Relaxed surfaces of VMo2Ti2 (I4/mmm)

Miller indices refer to the conventional cell with roughly a = 3.1 Å, c = 15.7 Å. A slab's termination, or an adsorbate's site, needn't be the most stable one. Unless it was free, the lattice is the bulk crystal's, which may come from another functional.

A (001) slab (4 Mo, 4 Ti and 2 V atoms, net moment 1.1 μB), relaxed in r2SCAN:
10
Lattice="3.1271 0 0 0 3.1271 0 0 0 28.7309" pbc="T T F"
Ti 1.564 1.564 7.45
Mo 0 0 8.865
V 1.564 1.564 10.395
Mo 0 0 11.899
Ti 1.564 1.564 13.408
Ti 0 0 15.322
Mo 1.564 1.564 16.832
V 0 0 18.336
Mo 1.564 1.564 19.866
Ti 0 0 21.281

A (001) slab with H added as an adsorbate (1 H, 16 Mo, 16 Ti and 8 V atoms, net moment 5 μB), relaxed in r2SCAN with the first 28 atoms held:
41
Lattice="6.2541 0 0 0 6.2541 0 0 0 28.7309" pbc="T T F"
Ti 1.564 1.564 6.2
Ti 4.691 1.564 6.2
Ti 1.564 4.691 6.2
Ti 4.691 4.691 6.2
Mo 0 0 7.615
Mo 3.127 0 7.615
Mo 0 3.127 7.615
Mo 3.127 3.127 7.615
V 1.564 1.564 9.145
V 4.691 1.564 9.145
V 1.564 4.691 9.145
V 4.691 4.691 9.145
Mo 0 0 10.649
Mo 3.127 0 10.649
Mo 0 3.127 10.649
Mo 3.127 3.127 10.649
Ti 1.564 1.564 12.158
Ti 4.691 1.564 12.158
Ti 1.564 4.691 12.158
Ti 4.691 4.691 12.158
Ti 0 0 14.072
Ti 3.127 0 14.072
Ti 0 3.127 14.072
Ti 3.127 3.127 14.072
Mo 1.564 1.564 15.582
Mo 4.691 1.564 15.582
Mo 1.564 4.691 15.582
Mo 4.691 4.691 15.582
V 0.004 0.004 17.08
V 3.123 0.004 17.08
V 0.004 3.123 17.08
V 3.123 3.123 17.08
Mo 1.564 1.564 18.638
Mo 4.691 1.564 18.622
Mo 1.564 4.691 18.622
Mo 4.691 4.691 18.595
Ti 3.145 3.145 20.022
Ti 6.236 3.145 20.022
Ti 3.145 6.236 20.022
Ti 6.236 6.236 20.022
H 1.564 1.564 20.545

A (001) slab with N added as an adsorbate (16 Mo, 1 N, 16 Ti and 8 V atoms, net moment 4.7 μB), relaxed in r2SCAN with the first 28 atoms held:
41
Lattice="6.2541 0 0 0 6.2541 0 0 0 28.7309" pbc="T T F"
Ti 1.564 1.564 6.2
Ti 4.691 1.564 6.2
Ti 1.564 4.691 6.2
Ti 4.691 4.691 6.2
Mo 0 0 7.615
Mo 3.127 0 7.615
Mo 0 3.127 7.615
Mo 3.127 3.127 7.615
V 1.564 1.564 9.145
V 4.691 1.564 9.145
V 1.564 4.691 9.145
V 4.691 4.691 9.145
Mo 0 0 10.649
Mo 3.127 0 10.649
Mo 0 3.127 10.649
Mo 3.127 3.127 10.649
Ti 1.564 1.564 12.158
Ti 4.691 1.564 12.158
Ti 1.564 4.691 12.158
Ti 4.691 4.691 12.158
Ti 0 0 14.072
Ti 3.127 0 14.072
Ti 0 3.127 14.072
Ti 3.127 3.127 14.072
Mo 1.564 1.564 15.582
Mo 4.691 1.564 15.582
Mo 1.564 4.691 15.582
Mo 4.691 4.691 15.582
V 3.154 3.154 17.096
V 6.228 3.154 17.096
V 3.154 6.228 17.096
V 6.228 6.228 17.096
Mo 1.564 1.564 18.446
Mo 4.692 1.565 18.655
Mo 1.565 4.692 18.655
Mo 4.691 4.691 18.668
Ti 0.101 0.101 20.136
Ti 3.029 0.102 20.136
Ti 0.102 3.029 20.136
Ti 3.029 3.029 20.136
N 1.564 1.564 20.612
